Relaxed structures: Fd-3m Ca2Ta2O7(110) on R3m GeTe(11-20)

1 cell of Ca2Ta2O7(110) on 3 of GeTe(11-20), with [1-10] along [1-100]; the film is strained by +3.3% and −1.7% in the plane and −0.5% along its normal. The learned potential PET-MAD placed the film on the substrate, for up to three pairs of terminations. DFT then relaxed up to 6 Å on each side of the interface, with the rest of the substrate held and the rest of the film rigid, and the same atoms of each slab alone.

The interface (20 Ca, 33 Ge, 70 O, 20 Ta and 33 Te atoms), relaxed in r2SCAN+rVV10:
176
Lattice="-4.0385 6.0019 0 -8.92 -6.0019 0 0 0 56" pbc="T T F"
Te -9.135 -3.241 6.851
Te -8.854 2.761 6.851
Te -4.534 2.761 6.851
Ge -8.939 0.068 7.12
Ge -4.619 0.068 7.12
Ge -0.3 0.068 7.12
Ge -6.84 -3.065 8.731
Ge -6.559 2.937 8.731
Ge -2.24 2.937 8.731
Te -11.156 -0.219 8.924
Te -6.836 -0.219 8.924
Te -2.517 -0.219 8.924
Te -9.098 -3.207 11.117
Te -4.778 -3.207 11.117
Te -4.497 2.795 11.117
Ge -8.726 0.078 11.196
Ge -4.406 0.078 11.196
Ge -0.087 0.078 11.196
Ge -6.639 -3.014 13.181
Te -11.106 -0.207 13.181
Te -6.787 -0.207 13.181
Te -2.467 -0.207 13.181
Ge -6.358 2.988 13.181
Ge -2.038 2.988 13.181
Te -9.087 -3.208 15.269
Te -4.768 -3.208 15.269
Ge -8.658 -0.013 15.269
Ge -4.338 -0.013 15.269
Ge -0.019 -0.013 15.269
Te -4.487 2.794 15.269
Ge -6.639 -3.014 17.358
Te -11.106 -0.207 17.358
Te -6.787 -0.207 17.358
Te -2.467 -0.207 17.358
Ge -6.358 2.988 17.358
Ge -2.038 2.988 17.358
Te -9.087 -3.208 19.446
Te -4.768 -3.208 19.446
Ge -8.658 -0.013 19.446
Ge -4.338 -0.013 19.446
Ge -0.019 -0.013 19.446
Te -4.487 2.794 19.446
Ge -6.639 -3.014 21.534
Te -11.106 -0.207 21.534
Te -6.787 -0.207 21.534
Te -2.467 -0.207 21.534
Ge -6.358 2.988 21.534
Ge -2.038 2.988 21.534
Ge -8.732 0.088 23.497
Ge -0.12 0.076 23.509
Te -8.768 2.806 23.545
Te -9.123 -3.218 23.593
Ge -4.382 0.047 23.571
Te -4.534 2.797 23.623
Te -2.604 -0.205 25.736
Ge -6.8 -3.052 25.788
Te -6.91 -0.194 25.829
Te -11.081 -0.235 25.858
Ge -2.278 2.902 25.866
Ge -6.531 2.993 25.877
Te -9.024 -3.259 27.529
Ge -4.622 0.125 27.57
Ge -8.97 0.217 27.587
Te -4.862 -3.151 27.75
Te -4.553 2.783 27.816
Ge -8.813 -5.924 28.043
O -11.612 0.36 29.473
O -10.28 -2.144 30.166
Ta -10.047 -0.365 30.332
Ca -7.889 -3.187 30.475
O -8.087 -0.598 30.725
O -9.704 1.683 30.858
O -6.078 -1.896 31.828
Ca -2.338 2.728 32.036
O -7.244 1.676 32.083
O -8.963 -3.934 32.191
O -10.66 -0.444 32.171
O -2.781 0.322 32.156
Ta -6.985 -0.231 32.269
Ca -0.404 -0.224 32.283
Ta -8.935 2.621 32.284
O -4.242 3.66 32.411
O -3.851 -2.105 33.417
O -5.454 0.227 33.405
O -8.179 -0.711 33.591
Ta -3.528 -0.186 33.74
O -9.784 1.751 33.676
Ca -5.59 2.773 33.864
Ta -10.223 -0.302 34.054
Ca -8.19 -3.303 34.182
O -10.426 -2.152 34.403
O -1.698 -0.627 34.427
O -12.003 0.188 34.441
O -3.28 1.666 34.457
O -9.696 -4.318 35.833
O -4.187 -0.62 35.808
O -9.512 0.153 35.807
O -6.734 2.029 35.789
Ta -2.46 2.711 35.835
O -4.007 3.87 35.847
Ca -4.781 -3.13 35.858
O -6.956 -2.467 35.855
Ta -0.457 -0.261 35.859
Ca -6.763 -0.214 35.89
O -10.46 -2.155 37.217
O -1.755 -0.654 37.218
O -12.023 0.155 37.221
O -3.312 1.659 37.22
Ca -8.107 -3.251 37.647
Ta -10.128 -0.248 37.647
Ta -3.65 -0.249 37.648
Ca -5.668 2.753 37.649
O -3.984 -2.156 38.075
O -8.233 -0.654 38.074
O -5.543 0.157 38.075
O -9.794 1.66 38.073
O -9.217 -3.996 39.479
Ta -4.868 -3.25 39.479
O -6.487 -2.159 39.479
O -10.727 -0.65 39.479
Ta -6.89 -0.249 39.478
Ca -0.409 -0.248 39.477
O -3.048 0.15 39.478
O -7.287 1.661 39.477
Ca -2.426 2.753 39.478
O -4.556 3.5 39.479
O -3.981 -2.155 40.88
O -8.234 -0.654 40.882
O -5.543 0.155 40.884
O -9.792 1.659 40.884
Ca -8.109 -3.249 41.312
Ta -10.129 -0.249 41.311
Ta -3.649 -0.248 41.31
Ca -5.666 2.751 41.31
O -10.463 -2.156 41.738
O -1.754 -0.654 41.737
O -12.022 0.157 41.738
O -3.315 1.66 41.737
O -9.727 -4.341 43.141
Ca -4.867 -3.249 43.142
O -6.997 -2.502 43.143
O -4.247 -0.65 43.142
Ca -6.888 -0.248 43.14
Ta -0.41 -0.249 43.141
O -9.527 0.15 43.142
O -6.777 2.006 43.143
Ta -2.428 2.752 43.143
O -4.046 3.843 43.142
O -10.396 -2.141 44.536
O -1.706 -0.62 44.522
O -11.982 0.217 44.536
O -3.258 1.69 44.52
Ca -8.22 -3.327 44.81
Ta -10.199 -0.296 44.896
Ca -5.608 2.791 45.063
Ta -3.548 -0.183 45.185
O -8.189 -0.692 45.363
O -9.813 1.716 45.361
O -3.885 -2.106 45.574
O -5.456 0.235 45.58
O -4.287 3.679 46.581
Ta -7.006 -0.224 46.724
Ta -8.933 2.635 46.723
O -9.068 -3.899 46.768
O -10.672 -0.615 46.758
O -2.801 0.322 46.787
Ca -0.433 -0.208 46.876
O -7.231 1.703 46.869
Ca -2.397 2.715 46.878
O -6.091 -1.892 47.168
O -8.096 -0.507 48.245
O -9.603 1.728 48.243
Ca -8.075 -3.228 48.535
Ta -10.189 -0.292 48.545
O -10.117 -2.044 49.091
O -11.786 0.435 49.09

The strained slab of Fd-3m Ca2Ta2O7(110) alone (20 Ca, 70 O and 20 Ta atoms), relaxed in r2SCAN+rVV10:
110
Lattice="-4.0385 6.0019 0 -8.92 -6.0019 0 0 0 33.6" pbc="T T F"
O -10.156 -2.06 7.207
O -11.824 0.416 7.208
Ca -8.084 -3.226 7.733
Ta -10.214 -0.3 7.732
O -8.128 -0.521 8.013
O -9.633 1.716 8.012
O -6.13 -1.912 9.095
Ca -0.39 -0.201 9.373
O -2.798 0.33 9.421
O -7.265 1.684 9.407
Ca -2.383 2.761 9.374
O -9.057 -3.881 9.507
O -10.693 -0.623 9.514
Ta -7.041 -0.244 9.536
Ta -8.967 2.618 9.536
O -4.3 3.679 9.651
O -3.901 -2.104 10.663
O -5.468 0.226 10.663
O -8.211 -0.715 10.89
O -9.845 1.712 10.889
Ta -3.556 -0.18 10.998
Ca -5.634 2.781 11.12
Ta -10.233 -0.313 11.398
Ca -8.218 -3.318 11.482
O -10.442 -2.155 11.739
O -1.741 -0.642 11.717
O -12.018 0.187 11.739
O -3.298 1.674 11.718
O -9.729 -4.334 13.128
Ca -4.798 -3.128 13.149
O -6.974 -2.48 13.141
O -4.217 -0.625 13.092
Ta -0.496 -0.279 13.13
O -9.515 0.172 13.108
O -6.757 2.026 13.066
Ta -2.493 2.691 13.132
O -4.036 3.856 13.133
Ca -6.756 -0.22 13.151
O -10.492 -2.17 14.507
O -1.786 -0.668 14.508
O -12.054 0.141 14.511
O -3.344 1.645 14.51
Ca -8.138 -3.266 14.937
Ta -10.16 -0.262 14.937
Ta -3.681 -0.264 14.938
Ca -5.7 2.739 14.938
O -4.015 -2.17 15.365
O -8.264 -0.669 15.364
O -5.575 0.142 15.364
O -9.825 1.645 15.363
O -9.249 -4.011 16.769
Ta -4.9 -3.265 16.769
O -6.519 -2.173 16.769
O -10.758 -0.665 16.768
Ta -6.921 -0.264 16.768
Ca -0.44 -0.263 16.767
O -3.079 0.135 16.768
O -7.318 1.647 16.767
Ca -2.458 2.738 16.768
O -4.587 3.485 16.769
O -4.013 -2.17 18.17
O -8.266 -0.668 18.172
O -5.575 0.141 18.174
O -9.823 1.645 18.174
Ca -8.141 -3.263 18.602
Ta -10.16 -0.264 18.601
Ta -3.681 -0.262 18.6
Ca -5.698 2.736 18.6
O -10.494 -2.17 19.028
O -1.785 -0.669 19.027
O -12.054 0.142 19.028
O -3.346 1.645 19.027
O -9.759 -4.355 20.431
Ca -4.898 -3.264 20.432
O -7.028 -2.517 20.433
O -4.279 -0.665 20.432
Ca -6.92 -0.263 20.43
Ta -0.442 -0.264 20.431
O -9.559 0.135 20.431
O -6.808 1.991 20.433
Ta -2.459 2.737 20.433
O -4.078 3.829 20.432
O -10.428 -2.156 21.826
O -1.738 -0.634 21.812
O -12.014 0.203 21.826
O -3.289 1.675 21.81
Ca -8.252 -3.342 22.1
Ta -10.231 -0.311 22.186
Ca -5.639 2.777 22.352
Ta -3.58 -0.198 22.475
O -8.22 -0.707 22.653
O -9.844 1.702 22.65
O -3.917 -2.121 22.864
O -5.487 0.22 22.87
O -4.319 3.665 23.87
O -10.704 -0.629 24.048
Ta -7.038 -0.239 24.014
Ta -8.964 2.62 24.013
O -9.099 -3.913 24.058
O -2.833 0.307 24.077
Ca -0.464 -0.223 24.166
O -7.263 1.688 24.159
Ca -2.429 2.701 24.168
O -6.122 -1.907 24.458
O -8.128 -0.521 25.535
O -9.634 1.713 25.533
Ca -8.106 -3.243 25.825
Ta -10.22 -0.306 25.835
O -10.148 -2.059 26.381
O -11.817 0.42 26.38
